Relaxed structures from a DFT study of the reaction O-H* + Ta(NtBu)(NEt2)3 → O-Ta(NtBu)(NEt2)2* + HNEt2 (first ligand exchange) on hydroxylated hexagonal La2O3(0001), with 10.0 OH per nm²

They can include metastable forms and reference structures, such as a clean host or a free molecule. Learned potentials proposed many of the starting structures, and made any amorphous part.

A slab (C12H40La36N3O60Ta), relaxed in r2SCAN+rVV10 with the first 45 atoms held:
152
Lattice="11.7859 0 0 -5.893 10.2069 0 0 0 32.5" pbc="T T F"
O 1.963 1.134 6
O 5.891 1.134 6
O 9.82 1.134 6
O -0.001 4.536 6
O 3.927 4.536 6
O 7.856 4.536 6
O -1.966 7.938 6
O 1.963 7.938 6
O 5.891 7.938 6
La -0.001 2.267 6.603
La 3.928 2.267 6.603
La 7.856 2.267 6.603
La -1.965 5.67 6.603
La 1.963 5.67 6.603
La 5.892 5.67 6.603
La -3.93 9.072 6.603
La -0.001 9.072 6.603
La 3.928 9.072 6.603
O 3.926 0 8.106
O 7.855 0 8.106
O 11.784 0 8.106
O 1.962 3.402 8.106
O 5.891 3.402 8.106
O 9.82 3.402 8.106
O -0.002 6.805 8.106
O 3.926 6.805 8.106
O 7.855 6.805 8.106
La 1.96 1.131 9.585
La 5.888 1.131 9.585
La 9.817 1.131 9.585
La -0.005 4.533 9.585
La 3.924 4.533 9.585
La 7.853 4.533 9.585
La -1.969 7.936 9.585
La 1.96 7.936 9.585
La 5.888 7.936 9.585
O -0.004 2.265 10.241
O 3.924 2.265 10.241
O 7.853 2.265 10.241
O -1.968 5.668 10.241
O 1.96 5.668 10.241
O 5.889 5.668 10.241
O -3.933 9.07 10.241
O -0.004 9.07 10.241
O 3.924 9.07 10.241
O 1.887 1.149 12.038
O 5.874 1.06 12.02
O 9.897 1.182 12.043
O 5.883 7.932 11.955
O 3.966 4.559 12.11
O 7.775 4.561 12.077
O -1.897 7.878 12.101
O 1.946 7.929 12.127
O -0.004 4.552 12.285
La 3.889 2.217 12.687
La 7.857 2.22 12.697
La -2.077 5.639 12.743
La 2.045 5.66 12.734
La 5.887 5.776 12.736
La -3.942 9.043 12.727
La -0.002 9.087 12.671
La 3.993 9.116 12.739
La 0.002 2.245 12.804
O 5.825 2.803 14.22
O -4.061 7.04 14.238
O 2.404 3.148 14.349
O 9.218 3.279 14.345
O 4.064 7.307 14.298
O -5.65 9.838 14.25
O 3.648 0.123 14.387
O 8.152 0.277 14.392
H 5.855 3.671 14.701
O 0.056 8.718 15.018
O 1.752 5.827 15.075
O -1.637 5.897 15.106
O 5.813 5.191 15.281
O -0.124 2.273 15.423
La 1.871 1.133 15.642
La 5.909 7.777 15.724
La 5.853 0.816 15.784
La 8.069 4.761 15.779
La 9.559 1.426 15.932
La 3.641 4.563 15.885
La 2.124 8.014 15.89
La 0.014 4.587 16.02
La -1.909 8.005 16.009
O 7.361 2.562 16.703
O 4.39 9.439 16.711
O 3.961 2.225 16.751
O -4.036 9.31 16.904
O 3.85 6.661 17.201
O 0.109 6.873 17.202
O -3.837 6.673 17.337
O 1.719 10.006 17.342
O -1.913 3.706 17.369
H 7.449 2.355 17.639
O 1.807 4.068 17.614
H -4.036 8.675 17.631
H 4.031 9.261 17.587
O -1.103 9.731 17.589
H 3.944 2.196 17.714
H 1.048 9.84 18.018
H -1.876 10.12 18.009
H 5.913 4.799 18.074
H 3.773 6.375 18.122
H 0.282 6.921 18.146
H -0.12 1.927 18.343
H 9.58 3.752 18.282
H 7.898 6.444 18.269
H 0.647 0.353 18.63
H 5.865 3.257 18.946
C 6.087 4.322 19.043
H -1.447 6.457 19.035
C 0.022 1.128 19.082
H 10.828 0.684 19.289
H 7.148 4.431 19.297
H 5.345 6.949 19.264
Ta 2.13 4.154 19.459
H 2.201 7.733 19.633
H -0.666 4.212 19.73
H 2.831 0.401 19.787
N 3.811 4.716 19.782
H 3.967 1.738 19.901
H 0.515 8.188 19.917
C 5.189 4.946 20.117
C -1.538 6.136 20.073
N 1.968 2.283 20.164
H -2.548 5.739 20.224
C 5.477 6.451 20.227
C 3.054 1.326 20.344
C 0.642 1.69 20.358
C -0.519 5.054 20.424
N 0.891 5.435 20.371
C 1.44 7.872 20.407
H 6.505 6.623 20.564
H -1.432 7.008 20.72
H -0.031 2.436 20.793
H 4.799 6.91 20.95
H 0.709 0.896 21.11
H 1.771 8.686 21.058
C 1.262 6.581 21.201
H 5.313 3.209 21.41
H -0.758 4.668 21.429
C 5.488 4.284 21.47
H 2.202 6.353 21.711
C 3.337 0.977 21.802
H 6.527 4.452 21.769
H 4.199 0.309 21.872
H 0.506 6.723 21.984
H 4.833 4.695 22.24
H 2.49 0.473 22.269
H 3.551 1.883 22.37

A slab (C12H40La36N3O60Ta), relaxed in r2SCAN+rVV10 with the first 45 atoms held:
152
Lattice="11.7859 0 0 -5.893 10.2069 0 0 0 32.5" pbc="T T F"
O 1.963 1.134 6
O 5.892 1.134 6
O 9.82 1.134 6
O -0.001 4.536 6
O 3.927 4.536 6
O 7.856 4.536 6
O -1.966 7.938 6
O 1.963 7.938 6
O 5.892 7.938 6
La -0.001 2.267 6.603
La 3.928 2.267 6.603
La 7.856 2.267 6.603
La -1.965 5.67 6.603
La 1.963 5.67 6.603
La 5.892 5.67 6.603
La -3.93 9.072 6.603
La -0.001 9.072 6.603
La 3.928 9.072 6.603
O 3.926 0 8.106
O 7.855 0 8.106
O 11.784 0 8.106
O 1.962 3.402 8.106
O 5.891 3.402 8.106
O 9.82 3.402 8.106
O -0.002 6.805 8.106
O 3.926 6.805 8.106
O 7.855 6.805 8.106
La 1.96 1.131 9.585
La 5.888 1.131 9.585
La 9.817 1.131 9.585
La -0.005 4.533 9.585
La 3.924 4.533 9.585
La 7.853 4.533 9.585
La -1.969 7.936 9.585
La 1.96 7.936 9.585
La 5.888 7.936 9.585
O -0.004 2.265 10.241
O 3.924 2.265 10.241
O 7.853 2.265 10.241
O -1.968 5.668 10.241
O 1.96 5.668 10.241
O 5.889 5.668 10.241
O -3.933 9.07 10.241
O -0.004 9.07 10.241
O 3.924 9.07 10.241
O 5.877 1.046 12.019
O 1.89 1.159 12.047
O 9.893 1.177 12.048
O 5.885 7.932 11.965
O 3.97 4.574 12.097
O 7.782 4.581 12.078
O -1.922 7.88 12.121
O 1.945 7.9 12.126
O 0.007 4.565 12.258
La 0.001 9.062 12.647
La 3.904 2.223 12.675
La 7.855 2.228 12.674
La -2.059 5.628 12.747
La 5.882 5.778 12.741
La -0.003 2.254 12.797
La 2.053 5.647 12.776
La -3.969 9.076 12.751
La 3.985 9.107 12.754
O 5.865 2.813 14.169
O 2.519 3.186 14.347
O 9.192 3.268 14.325
O -4.046 7.142 14.313
O 4.046 7.293 14.327
O 6.007 9.854 14.253
O 3.64 0.134 14.418
O 8.123 0.27 14.4
H 5.865 3.67 14.668
O 0.034 8.654 14.975
O -1.665 5.853 15.122
O 1.749 5.798 15.169
O -0.089 2.368 15.324
O 5.829 5.194 15.256
La 5.886 0.783 15.671
La 1.94 1.306 15.723
La 5.884 7.829 15.746
La 9.642 1.437 15.832
La 8.054 4.734 15.804
La 3.682 4.565 15.931
La -1.998 7.995 15.906
La 2.073 7.997 15.952
La 0 4.632 16.187
O 4.149 2.214 16.702
O 7.403 2.477 16.671
O 4.262 9.438 16.772
O -4.048 9.423 16.937
O 0.032 6.904 17.248
O 3.872 6.624 17.268
O 7.893 6.674 17.291
O 1.792 3.522 17.4
O -1.946 3.648 17.375
O 1.399 9.841 17.444
H 4.385 2.069 17.636
H 7.489 2.408 17.627
O -1.19 9.726 17.586
H -4.089 8.88 17.732
H 3.971 9.305 17.681
H -2.051 10.065 17.856
H 5.665 3.889 18.099
H 0.021 7.328 18.119
H -3.781 6.566 18.241
H 3.875 6.666 18.229
H 2.083 3.281 18.283
H 9.692 3.601 18.324
H 8.899 1.119 18.565
H -1.628 6.429 19.035
Ta 0.437 9.946 19.097
C 5.441 3.972 19.167
H -0.589 1.121 19.279
H 4.364 4.124 19.288
N 5.263 1.482 19.549
H 5.938 4.868 19.548
H 3.412 0.525 19.634
C 9.067 1.044 19.645
H 0.795 5.973 19.635
H 4.704 9.698 19.634
H 3.304 2.273 19.735
H 7.004 2.615 19.722
C 10.494 0.549 19.892
C 5.932 2.728 19.914
H 9.006 2.078 20.034
N -0.126 8.499 20.034
C 3.901 1.405 20.067
C -1.823 6.744 20.063
H -2.597 7.518 20.057
N 8.004 0.204 20.168
H -2.198 5.882 20.626
C 0.562 6.243 20.669
C -0.545 7.308 20.713
H 10.791 0.666 20.934
H 5.862 2.919 20.995
H 1.47 6.637 21.133
H 0.26 5.34 21.207
C 3.799 1.298 21.586
C 2.279 10.076 21.579
H 3.262 9.614 21.748
H 1.533 9.32 21.819
H 4.395 0.451 21.933
H 2.761 1.144 21.891
H 4.156 2.199 22.086
C -0.866 7.634 22.18
H -1.669 8.371 22.233
H 8.734 1.847 22.319
H 7.008 1.482 22.427
C 8.008 1.056 22.525
H -1.181 6.737 22.721
H 0.011 8.046 22.683
H 8.148 0.742 23.562

A slab (C12H40La36N3O60Ta), relaxed in r2SCAN+rVV10 with the first 45 atoms held:
152
Lattice="11.7859 0 0 -5.893 10.2069 0 0 0 32.5" pbc="T T F"
O 1.963 1.134 6
O 5.891 1.134 6
O 9.82 1.134 6
O -0.001 4.536 6
O 3.927 4.536 6
O 7.856 4.536 6
O -1.966 7.938 6
O 1.963 7.938 6
O 5.891 7.938 6
La -0.001 2.267 6.603
La 3.928 2.267 6.603
La 7.856 2.267 6.603
La -1.965 5.67 6.603
La 1.963 5.67 6.603
La 5.892 5.67 6.603
La -3.93 9.072 6.603
La -0.001 9.072 6.603
La 3.928 9.072 6.603
O 3.926 0 8.106
O 7.855 0 8.106
O 11.784 0 8.106
O 1.962 3.402 8.106
O 5.891 3.402 8.106
O 9.82 3.402 8.106
O -0.002 6.805 8.106
O 3.926 6.805 8.106
O 7.855 6.805 8.106
La 1.96 1.131 9.585
La 5.888 1.131 9.585
La 9.817 1.131 9.585
La -0.005 4.533 9.585
La 3.924 4.533 9.585
La 7.853 4.533 9.585
La -1.969 7.936 9.585
La 1.96 7.936 9.585
La 5.888 7.936 9.585
O -0.004 2.265 10.241
O 3.924 2.265 10.241
O 7.853 2.265 10.241
O -1.968 5.668 10.241
O 1.96 5.668 10.241
O 5.889 5.668 10.241
O -3.933 9.07 10.241
O -0.004 9.07 10.241
O 3.924 9.07 10.241
O 5.893 1.05 12.014
O 1.898 1.166 12.045
O 9.882 1.166 12.035
O 5.892 7.921 11.955
O 3.991 4.571 12.087
O 7.792 4.576 12.093
O -1.932 7.902 12.119
O 1.915 7.9 12.135
O -0.01 4.561 12.269
La 3.917 2.222 12.678
La 7.871 2.225 12.681
La -2.058 5.648 12.747
La 2.045 5.635 12.733
La 5.888 5.777 12.731
La -0.012 9.078 12.666
La 3.984 9.095 12.746
La -0.008 2.233 12.805
La -3.992 9.095 12.759
O 5.903 2.794 14.188
O 5.885 9.845 14.177
O 2.503 3.253 14.303
O 9.28 3.257 14.315
O -4.041 7.223 14.336
O 4.023 7.213 14.317
O 3.661 0.233 14.434
O 8.128 0.207 14.418
H 5.882 3.646 14.69
O -0.025 8.704 15.032
O -1.715 5.891 15.127
O 1.668 5.862 15.099
O 5.875 5.205 15.249
O -0.016 2.315 15.325
La 5.896 0.807 15.759
La 2.06 1.404 15.79
La 9.715 1.373 15.812
La 3.675 4.698 15.814
La 8.076 4.684 15.817
La 5.887 7.83 15.753
La 2.059 8.024 15.86
La -2.054 8.023 15.968
La -0.026 4.606 16.064
O 4.261 2.44 16.666
O 7.508 2.428 16.661
O -4.168 9.389 16.752
O 4.315 9.428 16.827
O -0.03 6.889 17.239
O 1.806 3.584 17.334
O 3.808 6.639 17.268
O 7.926 6.605 17.296
O -1.859 3.589 17.365
O 1.637 9.894 17.442
H 7.583 2.16 17.583
H 4.297 2.36 17.635
H 3.735 9.399 17.6
H -4.062 9.407 17.71
O -1.363 9.911 17.664
H 2.059 3.429 18.246
H 5.913 3.914 18.231
H 7.816 6.596 18.249
H 3.823 6.763 18.22
H 0.084 6.992 18.185
H 1.063 9.733 18.2
H 9.699 3.557 18.298
H 0.533 1.535 18.536
H 3.531 4.443 18.955
H 11.56 0.064 19.153
C 6.159 3.931 19.295
Ta 4.329 0.259 19.43
C 0.217 1.018 19.447
H 7.068 3.341 19.444
H 1.63 7.85 19.381
H -3.091 8.136 19.498
H 6.37 4.964 19.589
H -4.796 8.516 19.573
N 4.664 2.019 19.712
H -0.898 7.641 19.705
H -0.568 1.624 19.907
C 3.798 4.289 20.002
N -3.476 10.132 19.958
C 5.009 3.356 20.133
H 1.122 6.319 20.123
C -3.832 8.719 20.068
C 1.171 7.402 20.267
C 1.384 0.847 20.419
H 7.534 1.14 20.398
H 4.022 5.27 20.431
H 2.936 3.875 20.531
C -0.228 7.972 20.51
H 1.859 1.816 20.588
N -0.299 9.426 20.593
H 2.468 9.819 20.676
C 7.738 0.373 21.149
H 1.825 7.592 21.12
H 0.995 0.52 21.393
H -0.628 7.525 21.434
H -4.048 7.107 21.499
C -3.87 8.186 21.497
C 5.436 3.333 21.608
H 6.327 2.719 21.739
C 0.529 9.999 21.656
H 8.305 0.829 21.966
H 5.66 4.343 21.962
H -2.919 8.383 21.997
H -4.664 8.653 22.08
H 5.859 0.58 22.162
H 4.635 2.918 22.224
H 0.726 9.228 22.413
